Relaxed structures: amorphous Ge49Se27Te24

A learned potential made each cell by melting and quenching, and DFT then relaxed it at 0 K.

A cell of the glass, with its volume free (Ge49Se27Te24), relaxed in r2SCAN+rVV10:
100
Lattice="14.1893 0 0 0 14.1893 0 0 0 14.1893" pbc="T T T"
Te 10.107 11.073 0.238
Ge 2.029 11.904 0.514
Ge 12.874 0.05 0.577
Se 9.215 4.179 0.716
Ge 7.616 5.989 0.738
Se 14.089 3.908 0.772
Te 1.283 0.208 0.884
Ge 5.057 5.68 0.854
Ge 12.371 11.909 1.097
Ge 1.113 6.387 1.237
Ge 6.638 9.386 1.242
Ge 2.771 8.428 1.417
Ge 4.939 13.013 1.355
Se 6.918 0.304 1.513
Se 4.966 7.763 2.322
Te 8.746 7.854 2.404
Te 13.348 7.562 2.637
Te 4.181 3.954 2.748
Ge 12.409 0.981 2.776
Se 10.049 1.106 2.809
Ge 13.222 3.294 2.918
Se 6.03 11.216 2.926
Ge 8.2 12.68 2.863
Te 2.431 10.672 3.026
Ge 1.981 5.268 3.334
Se 11.38 4.762 3.53
Ge 12.575 11.416 3.493
Ge 7.329 4.013 3.718
Ge 6.158 1.319 3.761
Ge 0.074 9.649 3.892
Ge 9.662 3.099 4.095
Te 3.756 14.155 4.276
Se 0.755 3.519 4.524
Ge 8.227 6.287 4.537
Te 13.395 13.652 4.686
Te 10.44 10.849 4.846
Se 7.583 13.849 5.107
Te 2.704 7.008 5.191
Se 6.285 7.456 5.356
Ge 5.561 12.436 5.751
Ge 10.75 13.394 5.831
Ge 11.993 4.982 6.121
Te 6.501 3.596 6.25
Se 13.887 9.62 6.245
Se 10.654 2.628 6.321
Te 10.016 6.8 6.401
Te 3.654 10.204 6.672
Ge 3.201 0.875 6.858
Ge 2.605 5.025 7.131
Te 7.787 10.73 7.231
Se 1.539 13.116 7.18
Ge 1.433 8.373 7.362
Ge 8.621 2.974 7.591
Ge 6.182 7.021 7.673
Se 5.064 13.698 7.931
Se 13.891 1.884 8.049
Ge 5.743 9.388 8.089
Se 0.761 6.245 8.39
Te 11.689 12.554 8.379
Te 8.199 0.532 8.579
Se 4.187 6.24 8.671
Ge 3.267 12.021 8.772
Se 11.733 8.281 8.969
Ge 0.1 13.843 9.105
Ge 8 6.614 9.346
Ge 9.316 4.512 9.417
Se 11.732 4.686 9.371
Ge 10.584 0.374 9.645
Ge 12.184 2.307 9.603
Te 0.996 9.834 9.746
Ge 7.456 11.783 9.71
Te 5.74 3.174 9.812
Ge 3.006 3.266 9.834
Ge 9.736 8.181 10.176
Se 5.525 10.284 10.268
Te 2.65 0.605 10.834
Ge 2.063 7.403 10.862
Ge 12.889 9.17 10.978
Ge 7.211 1.319 11.081
Se 9.022 10.283 11.105
Se 6.42 6.733 11.221
Se 8.966 3.543 11.567
Se 13.232 1.71 11.679
Se 3.026 4.67 11.945
Ge 11.246 11.336 11.912
Ge 5.081 0.266 12.01
Te 9.869 13.809 12.051
Ge 5.56 4.435 12.291
Te 14.019 7.147 12.421
Ge 13.23 4.404 12.544
Ge 3.244 11.405 12.483
Te 10.253 7.38 12.71
Ge 10.607 4.681 12.981
Ge 2.252 2.264 13.084
Te 3.715 8.802 13.117
Se 5.55 12.232 13.104
Ge 7.61 7.819 13.155
Ge 11.377 1.558 13.341
Se 4.588 1.766 13.845
Te 14.107 10.567 13.901

A cell of the glass, with its volume free (Ge49Se27Te24), relaxed in r2SCAN+rVV10:
100
Lattice="14.1423 0 0 0 14.1423 0 0 0 14.1423" pbc="T T T"
Ge 11.322 1.136 0.137
Se 2.39 10.43 0.247
Ge 7.157 8.527 0.262
Se 12.422 6.439 0.45
Se 8.824 6.866 0.455
Se 9.346 11.752 0.748
Se 13.573 0.8 1.34
Se 5.476 5.359 1.4
Te 13.141 10.74 1.444
Ge 2.867 1.516 1.619
Te 10.582 3.766 1.649
Se 1.455 6.964 1.606
Ge 13.295 4.456 1.669
Ge 7.251 14.04 1.651
Ge 3.967 11.607 1.814
Te 5.554 1.991 2.395
Ge 8.059 5.465 2.381
Ge 10.945 9.132 2.481
Ge 10.595 12.842 2.556
Se 2.348 13.344 2.625
Ge 7.011 9.056 2.792
Ge 13.062 13.092 2.923
Se 9.563 0.772 3.153
Ge 3.06 5.121 3.441
Ge 0.962 8.321 3.499
Ge 2.983 9.999 3.553
Se 6.466 12.959 3.849
Te 1.946 2.664 3.902
Se 8.431 7.479 3.904
Te 4.76 8.126 3.867
Ge 13.076 5.652 3.982
Se 12.664 8.153 4.159
Ge 7.533 10.878 4.382
Te 10.218 11.03 4.535
Ge 3.238 13.939 4.985
Ge 5.081 2.345 5.107
Se 5.118 4.907 5.087
Ge 8.647 0.012 5.318
Te 1.25 6.247 5.302
Ge 0.168 12.054 5.447
Te 11.379 4.547 5.63
Te 7.889 2.639 5.678
Te 2.798 11.213 5.855
Te 11.447 0.334 6.123
Ge 13.628 2.061 6.315
Se 1.115 0.004 6.408
Se 6.627 10.572 6.604
Ge 6.522 8.007 6.736
Te 10.248 8.003 7.126
Ge 3.757 4.839 7.16
Se 5.848 0.119 7.534
Te 3.862 7.577 7.577
Ge 8.396 6.026 7.74
Te 13.999 8.84 7.788
Ge 13.614 11.37 7.81
Ge 11.954 5.984 7.889
Ge 8.937 11.442 8.017
Ge 7.389 1.834 8.121
Ge 11.305 0.03 8.679
Te 6.073 4.039 8.993
Te 3.65 11.865 9.024
Se 2.994 1.695 9.092
Te 13.124 1.939 9.135
Se 7.162 7.816 9.226
Ge 9.166 9.208 9.238
Se 11.647 11.842 9.215
Te 0.464 5.36 9.437
Te 10.077 4.67 9.451
Ge 1.082 12.223 9.495
Ge 9.01 0.555 9.702
Ge 4.808 14.118 9.699
Ge 2.892 7.767 10.126
Se 8.083 12.533 10.101
Ge 1.066 0.509 10.15
Ge 0.335 8.026 10.317
Ge 4.049 3.404 10.589
Ge 2.615 5.404 10.957
Se 4.372 9.199 11.458
Se 0.732 10.98 11.484
Ge 9.624 8.379 11.575
Ge 9.071 5.811 11.93
Ge 6.268 0.358 11.981
Te 8.715 1.719 11.999
Se 5.787 6.065 12.059
Ge 3.15 11.372 12.11
Se 1.395 0.874 12.419
Se 11.706 9.366 12.362
Te 12.437 2.819 12.502
Se 7.899 9.812 12.522
Se 12.048 13.313 12.518
Te 4.744 2.406 12.923
Te 1.741 4.8 13.321
Ge 0.375 7.171 13.35
Ge 10.992 4.824 13.356
Ge 2.935 8.221 13.409
Ge 6.76 4.315 13.546
Ge 0.185 13.179 13.648
Ge 11.382 11.309 13.686
Te 5.554 12.664 13.921
Ge 5.101 7.205 14.06

A cell of the glass, with its volume free (Ge49Se27Te24), relaxed in r2SCAN+rVV10:
100
Lattice="14.0893 0 0 0 14.0893 0 0 0 14.0893" pbc="T T T"
Te 13.663 4.102 0.381
Ge 10.519 10.746 0.639
Te 0.794 7.311 0.732
Ge 6.262 9.448 1.133
Te 2.513 0.407 1.243
Ge 2.608 10.97 1.259
Ge 5.733 13.813 1.322
Se 11.018 6.617 1.426
Ge 0.558 12.537 1.582
Te 12.324 0.559 1.871
Se 7.43 4.373 1.853
Te 4.752 7.423 1.899
Te 8.478 13.393 1.891
Se 12.522 10.383 1.972
Ge 10.193 2.217 2.17
Ge 2.392 8.715 2.201
Ge 8.587 9.702 2.16
Te 3.471 4.203 2.34
Ge 11.724 4.41 2.287
Te 4.934 11.418 2.504
Ge 0.961 3.663 2.655
Ge 13.222 7.893 2.94
Ge 9.585 7.599 3.084
Ge 8.114 5.767 3.723
Ge 1.261 1.351 3.751
Te 5.878 1.511 3.874
Te 13.522 5.126 4.209
Te 1.144 12.75 4.289
Ge 8.498 12.651 4.35
Se 7.763 10.335 4.424
Te 1.301 8.972 4.527
Se 10.841 12.49 4.753
Ge 3.439 1.972 4.965
Se 6.2 6.393 5.02
Te 9.396 3.906 5.078
Te 10.993 8.038 5.217
Se 13.377 1.738 5.458
Ge 4.384 12.496 5.719
Ge 6.671 13.734 5.691
Ge 6.849 3.651 6.249
Ge 3.247 6.73 6.187
Ge 13.391 13.408 6.286
Te 2.607 4.056 6.362
Ge 10.261 1.128 6.781
Ge 9.024 9.34 6.761
Ge 10.746 11.341 6.916
Se 12.966 10.509 7.245
Te 3.744 0.559 7.292
Ge 13.502 3.495 7.308
Ge 6.981 7.175 7.318
Ge 10.05 5.277 7.439
Se 4.543 10.638 7.364
Te 7.61 1.324 7.527
Se 1.16 6.912 7.645
Ge 1.255 13.934 7.9
Se 7.701 4.944 8.34
Se 7.678 11.86 8.331
Se 4.685 6.602 8.352
Ge 1.743 9.844 8.452
Se 10.877 13.388 8.541
Te 11.019 2.996 8.601
Ge 12.818 7.575 8.982
Te 0.508 1.945 9.338
Ge 5.505 11.723 9.294
Ge 2.812 3.453 9.426
Te 9.87 8.138 9.547
Ge 1.39 5.551 9.7
Ge 3.534 8.359 9.679
Ge 13.087 11.376 9.745
Te 1.827 12.28 9.862
Ge 8.806 13.309 9.935
Se 13.2 5.561 10.422
Se 0.083 9.202 10.431
Se 5.548 1.444 10.59
Te 5.905 9.314 10.733
Ge 8.074 1.692 10.753
Ge 10.996 10.232 10.864
Ge 7.734 7.038 10.99
Ge 4.442 13.33 11.219
Se 2.619 6.913 11.335
Se 9.249 11.695 11.737
Se 11.642 1.68 12.136
Te 2.486 3.217 12.349
Te 5.652 4.9 12.453
Se 9.747 4.687 12.634
Se 13.1 12.376 12.673
Ge 1.522 0.65 12.781
Se 6.219 12.627 12.938
Ge 5.029 2.3 13.004
Se 11.328 9.008 13.011
Se 3.018 10.445 13.008
Ge 5.377 10.412 13.113
Se 8 1.339 13.196
Se 8.034 7.745 13.421
Ge 10.897 13.117 13.468
Ge 9.999 2.543 13.702
Ge 13.562 10.019 13.681
Ge 13.423 1.531 13.766
Ge 7.823 5.407 13.82
Ge 3.31 5.683 14.054

A cell of the glass, with its volume free (Ge49Se27Te24), relaxed in r2SCAN+rVV10:
100
Lattice="14.0123 0 0 0 14.0123 0 0 0 14.0123" pbc="T T T"
Se 7.77 1.407 0.214
Te 11.73 8.042 0.447
Se 7.887 9.713 0.716
Te 11.564 0.104 1.125
Te 10.516 3.487 1.109
Ge 4.327 13.987 1.18
Te 1.824 13.156 1.268
Ge 9.106 13.02 1.518
Ge 13.151 4.586 1.632
Ge 3.869 6.071 1.726
Ge 9.813 9.13 1.91
Ge 3.904 10.35 1.91
Ge 8.528 4.96 2.031
Ge 2.93 3.536 2.116
Se 5.648 12.206 2.082
Ge 12.7 11.887 2.245
Te 1.302 6.62 2.538
Se 4.719 1.87 2.563
Ge 0.285 9.208 2.721
Se 13.876 2.63 3.029
Te 5.312 8.082 3.04
Se 10.4 11.239 3.012
Ge 10.975 1.75 3.306
Ge 9.428 7.053 3.312
Se 11.731 6.379 3.616
Te 8.292 0.751 3.7
Ge 7.604 3.344 3.762
Ge 2.039 13.014 4.082
Te 2.048 10.246 4.557
Te 13.265 13.322 4.584
Ge 13.061 8.176 4.667
Te 7.55 10.181 4.688
Ge 0.915 3.71 4.935
Te 5.335 4.341 4.937
Ge 5.219 11.573 5.085
Ge 2.147 5.981 5.168
Te 9.611 4.031 5.35
Se 2.43 1.843 5.484
Ge 8.656 6.443 5.601
Ge 4.179 7.864 5.623
Se 11.568 9.619 5.873
Ge 8.49 12.595 5.96
Se 6.183 13.667 6.294
Ge 6.282 6.427 6.387
Se 0.302 7.061 6.39
Ge 13.144 11.35 6.475
Te 13.113 3.388 6.836
Se 10.135 0.638 7.017
Ge 4.118 2.84 7.135
Se 4.847 9.941 7.092
Ge 0.671 1.065 7.204
Ge 1.333 10.387 7.255
Se 9.982 7.245 7.439
Ge 8.248 2.238 7.469
Ge 7.234 9.243 7.474
Se 2.471 12.597 7.591
Se 2.855 4.95 7.699
Se 8.201 11.462 8.33
Se 11.799 11.893 8.529
Se 6.648 5.304 8.561
Ge 6.269 12.921 8.695
Ge 11.694 0.424 8.925
Se 9.924 3.548 8.867
Ge 0.687 4.339 8.877
Ge 8.968 5.753 8.98
Ge 4.114 11.554 9.169
Te 2.084 1.977 9.411
Ge 4.654 7.361 9.539
Ge 7.59 0.863 9.554
Ge 13.827 10.966 9.831
Te 12.712 8.328 9.9
Te 2.576 9.173 10.007
Se 6.508 8.888 10.17
Ge 0.807 13.772 10.286
Ge 12.728 3.134 10.742
Ge 0.971 6.843 10.743
Te 9.81 0.32 10.993
Te 5.72 2.097 11.139
Te 9.895 6.241 11.315
Se 9.543 10.039 11.28
Ge 10.126 3.109 11.366
Se 4.073 5.939 11.516
Te 3.171 13.074 11.487
Te 6.654 12.111 12.045
Ge 7.926 8.098 12.083
Ge 11.653 9.283 12.106
Se 13.358 5.021 12.154
Ge 2.594 10.601 12.228
Se 12.913 11.356 12.274
Te 13.554 1.113 12.367
Ge 7.789 3.189 12.567
Se 1.029 7.729 13.149
Ge 5.877 0.322 13.18
Ge 8.925 11.503 13.33
Te 4.72 9.504 13.384
Ge 3.428 7.17 13.464
Se 2.737 3.325 13.676
Ge 0.347 3.356 13.696
Ge 0.735 10.288 13.892
Te 6.94 5.344 13.975

A cell of the glass, with its volume free (Ge49Se27Te24), relaxed in r2SCAN+rVV10:
100
Lattice="14.1308 0 0 0 14.1308 0 0 0 14.1308" pbc="T T T"
Ge 2.002 3.094 0.304
Te 2.932 10.416 0.272
Se 5.267 2.282 0.37
Ge 13.679 0.467 0.46
Ge 7.44 10.759 0.547
Ge 5.103 12.045 0.972
Te 11.925 8.676 1.062
Se 1.993 0.671 1.209
Se 9.682 3.487 1.324
Ge 11.363 11.273 1.251
Se 8.033 8.518 1.542
Se 13.647 11.964 1.589
Ge 5.126 0.373 1.831
Se 7.511 13.764 2.208
Ge 1.309 6.273 2.273
Ge 10.2 1.068 2.417
Ge 3.091 9.476 2.721
Se 1.494 3.896 2.78
Te 3.806 7.004 2.801
Se 12.756 1.386 2.91
Se 12.1 5.136 2.852
Se 6.172 4.281 3.348
Ge 8.5 4.081 3.419
Ge 13.389 7.265 3.52
Se 0.851 9.641 3.562
Te 5.103 11.073 3.561
Te 10.397 12.166 3.592
Ge 4.673 1.492 4.095
Ge 12.864 13.239 4.089
Ge 7.047 0.574 4.344
Ge 13.536 3.628 4.26
Ge 10.256 5.679 4.417
Te 10.029 8.259 4.456
Te 9.244 2.022 4.903
Ge 4.106 13.273 4.926
Te 1.579 12.589 5.003
Ge 5.07 4.833 5.57
Te 0.316 6.332 5.91
Ge 0.784 8.926 5.904
Se 7.91 10.759 6.129
Ge 7.447 13.109 6.27
Se 12.92 10.206 6.433
Te 12.393 0.443 6.517
Te 6.909 6.619 6.524
Te 1.728 2.715 6.572
Se 4.326 9.491 6.733
Ge 0.95 0.264 6.803
Te 10.826 4.679 6.769
Ge 11.169 8.589 6.81
Se 5.674 2.946 7.118
Te 5.069 13.164 7.446
Ge 2.131 10.17 7.557
Se 8.99 0.127 7.725
Ge 9.741 10.475 7.664
Ge 10.867 12.723 7.706
Ge 4.296 6.979 7.826
Ge 8.087 4.877 8.226
Ge 3.634 2.759 8.407
Ge 11.814 6.663 8.364
Ge 5.695 10.634 8.499
Se 1.496 13.894 9.038
Te 1.646 7.961 9.113
Ge 2.981 5.005 9.465
Te 9.383 6.833 9.648
Ge 1.138 11.51 9.725
Te 11.311 2.531 9.837
Se 5.565 7.88 9.834
Se 8.714 10.639 9.821
Ge 4.001 0.758 9.929
Se 0.585 4.333 10.029
Se 11.8 12.869 9.976
Ge 7.567 13.662 10.237
Te 6.589 2.17 10.479
Ge 6.266 5.508 10.563
Te 3.769 11.124 10.601
Ge 10.042 0.455 10.756
Ge 3.454 8.493 10.972
Se 12.029 9.132 11.12
Ge 0.212 2 11.227
Ge 13.872 6.375 11.217
Ge 9.717 4.401 11.257
Ge 10.607 11.081 11.296
Se 4.115 4.953 11.722
Se 2.747 1.838 11.852
Te 0.379 12.899 12.253
Se 6.917 9.715 12.485
Se 6.873 13.249 12.676
Te 11.686 5.513 12.871
Ge 10.808 8 12.918
Ge 6.922 1.483 12.994
Te 7.234 5.625 13.116
Ge 3.844 7.131 13.132
Ge 9.159 2.591 13.224
Ge 2.84 13.807 13.157
Te 10.722 0.303 13.398
Ge 8.287 7.988 13.38
Se 13.772 2.905 13.526
Ge 9.606 11.944 13.594
Te 1.2 6.774 13.68
Ge 0.162 10.553 13.734

A cell of the glass, with its volume free (Ge49Se27Te24), relaxed in r2SCAN+rVV10:
100
Lattice="14.1124 0 0 0 14.1124 0 0 0 14.1124" pbc="T T T"
Te 12.639 3.288 0.023
Ge 13.681 13.813 0.033
Ge 4.424 6.134 0.21
Se 5.912 4.056 0.471
Ge 11.845 8.931 0.519
Se 7.337 11.174 0.646
Ge 1.469 1.261 0.84
Ge 10.059 13.233 0.823
Te 2.295 4.353 1.058
Ge 13.86 5.292 1.165
Se 5.344 0.244 1.635
Ge 10.94 6.434 1.619
Se 8.999 1.265 1.724
Se 9.388 4.482 1.967
Se 13.654 9.644 2.14
Te 3.751 10.552 2.142
Te 12.359 13.369 2.302
Ge 10.963 2.565 2.556
Te 6.709 7.778 2.766
Ge 6.387 10.544 2.933
Se 1.693 14.042 2.937
Ge 3.842 13.09 2.963
Se 3.394 7.053 3.143
Ge 9.378 7.798 3.074
Te 12.777 5.46 3.534
Te 9.866 10.301 3.823
Ge 7.589 0.597 3.891
Ge 0.291 7.785 3.897
Ge 12.602 10.911 4.046
Ge 2.528 9.282 4.251
Te 2.466 3.177 4.625
Se 6.675 2.871 4.728
Ge 10.793 1.821 5.074
Ge 3.507 5.685 5.097
Te 9.262 6.261 5.203
Te 5.127 13.039 5.214
Se 9.43 13.998 5.372
Ge 6.858 7.381 5.509
Te 13.289 1.124 5.7
Se 12.908 8.712 5.724
Se 1.13 11.846 5.726
Se 4.078 9.273 6.135
Ge 4.557 1.713 6.18
Se 1.418 6.301 6.281
Ge 9.995 9.201 6.421
Se 7.464 9.572 6.583
Ge 7.424 3.748 6.919
Se 11.906 4.689 6.928
Ge 5.439 5.614 6.932
Ge 1.609 3.941 6.997
Ge 0.502 9.913 7.014
Ge 9.955 3.125 7.057
Ge 3.294 12.013 7.075
Ge 13.482 2.888 7.589
Te 10.559 11.583 7.647
Ge 2.456 8.371 7.801
Te 6.828 1.263 8.073
Se 2.802 0.301 8.18
Te 3.823 3.779 8.363
Ge 12.882 10.897 8.573
Se 5.323 7.103 8.821
Ge 12.118 6.372 8.853
Ge 7.247 8.6 8.917
Te 9.266 6.583 8.989
Te 6.043 12.176 9.065
Te 10.286 2.034 9.42
Ge 4.75 0.352 9.546
Se 13.268 12.999 9.703
Ge 8.432 13.666 9.827
Se 1.198 6.666 9.871
Ge 12.935 2.168 9.958
Te 2.734 10.465 9.956
Se 12.303 4.561 10.675
Te 12.589 9.153 10.698
Se 7.385 4.055 10.905
Ge 6.347 10.156 10.965
Ge 10.99 12.513 11.039
Ge 1.406 12.776 11.001
Ge 1.147 8.748 11.058
Te 1.817 1.968 11.378
Se 8.828 10.45 11.412
Ge 8.36 6.174 11.465
Se 3.885 5.471 11.841
Ge 0.014 5.705 11.783
Ge 4.583 1.433 11.865
Te 7.292 0.28 12.312
Ge 5.504 3.705 12.305
Ge 1.876 4.241 12.563
Te 6.636 7.689 12.731
Ge 12.112 10.867 12.707
Ge 6.092 12.009 12.709
Te 11.396 0.416 12.823
Se 10.188 6.242 13.019
Se 0.287 11.686 13.093
Se 3.719 12.321 13.097
Te 1.881 8.314 13.507
Ge 8.729 9.349 13.628
Ge 9.889 3.812 13.682
Ge 13.578 7.226 13.709
Ge 3.701 0.432 13.977
